Relaxed structures: InP/Al0.4375Ga0.5625As0.0625Sb0.9375 on InP(001)

Each layer is strained to the substrate's lattice, and an alloy is one quasirandom cell.

A superlattice of the two layers (Al12As2Ga12In24P24Sb22), relaxed in r2SCAN:
96
Lattice="8.3226 0 0 0 8.3226 0 0 0 36.57" pbc="T T T"
In 0 4.238 0.665
In 0 8.246 0.658
In 4.165 4.176 0.761
In 4.165 8.306 0.752
P 2.057 4.181 2.185
P 6.269 4.179 2.188
P 2.058 8.301 2.179
P 6.268 8.303 2.182
In 2.058 2.078 3.64
In 6.267 2.078 3.644
In 2.078 6.242 3.682
In 6.248 6.242 3.683
P 0.002 2.079 5.144
P 4.162 2.079 5.099
P 4.163 6.242 5.144
P 0.001 6.242 5.156
In 0.001 0.002 6.621
In 4.163 0.01 6.602
In 4.163 4.149 6.601
In 0.001 4.158 6.62
P 2.087 0.002 8.085
P 6.238 0.003 8.085
P 2.087 4.157 8.085
P 6.239 4.157 8.085
In 2.083 2.08 9.562
In 6.242 2.08 9.562
In 2.084 6.241 9.558
In 6.241 6.241 9.558
P 0.001 2.08 11.033
P 4.162 2.079 11.034
P 0.001 6.242 11.035
P 4.162 6.242 11.034
In 0.001 0.003 12.513
In 4.161 0 12.508
In 0.001 4.158 12.509
In 4.162 4.16 12.505
P 2.084 0.006 13.987
P 6.239 0.005 13.985
P 2.084 4.156 13.981
P 6.239 4.156 13.98
In 2.081 6.238 15.446
In 6.242 6.238 15.445
In 2.092 2.085 15.47
In 6.23 2.085 15.466
P 8.32 2.084 16.942
P 0 6.238 16.932
P 4.162 6.243 16.937
P 4.163 2.089 16.99
Ga 4.163 4.197 18.235
Ga 8.322 4.164 18.196
Al -0.001 8.32 18.17
Al 4.162 8.3 18.208
Sb 2.063 4.188 19.793
Sb 6.26 4.185 19.798
Sb 2.062 8.292 19.791
Sb 6.261 8.296 19.796
Al 2.08 2.076 21.339
Al 6.241 2.075 21.349
Al 1.968 6.244 21.44
Ga 6.323 6.242 21.424
Sb 0.001 2.087 22.933
Sb 4.158 2.08 22.942
Sb 4.163 6.244 22.928
As 8.307 6.237 22.917
Ga 8.315 4.261 24.414
Al 8.314 8.212 24.405
Ga 4.166 4.17 24.502
Ga 4.165 8.315 24.514
Sb 2.059 4.185 26.028
Sb 6.26 4.18 26.044
Sb 2.056 8.301 26.044
Sb 6.261 8.308 26.059
Al 2.069 2.089 27.618
Ga 6.255 2.09 27.621
Ga 2.082 6.236 27.634
Ga 6.24 6.237 27.642
Sb 4.169 2.093 29.224
Sb 8.317 2.086 29.219
Sb 0.001 6.239 29.206
Sb 4.16 6.243 29.206
Ga 4.167 4.191 30.812
Ga 8.32 4.167 30.79
Al 4.167 8.307 30.822
Al 8.32 8.32 30.802
Sb 2.067 4.188 32.381
Sb 6.259 4.187 32.392
Sb 2.069 8.292 32.405
Sb 6.258 8.292 32.416
Al 2.09 2.085 33.946
Al 6.237 2.084 33.959
Ga 6.342 6.232 34.046
Al 1.965 6.233 34.053
Sb 0.005 2.085 35.514
Sb 4.16 2.084 35.537
Sb 4.163 6.236 35.508
As 8.318 6.238 35.522
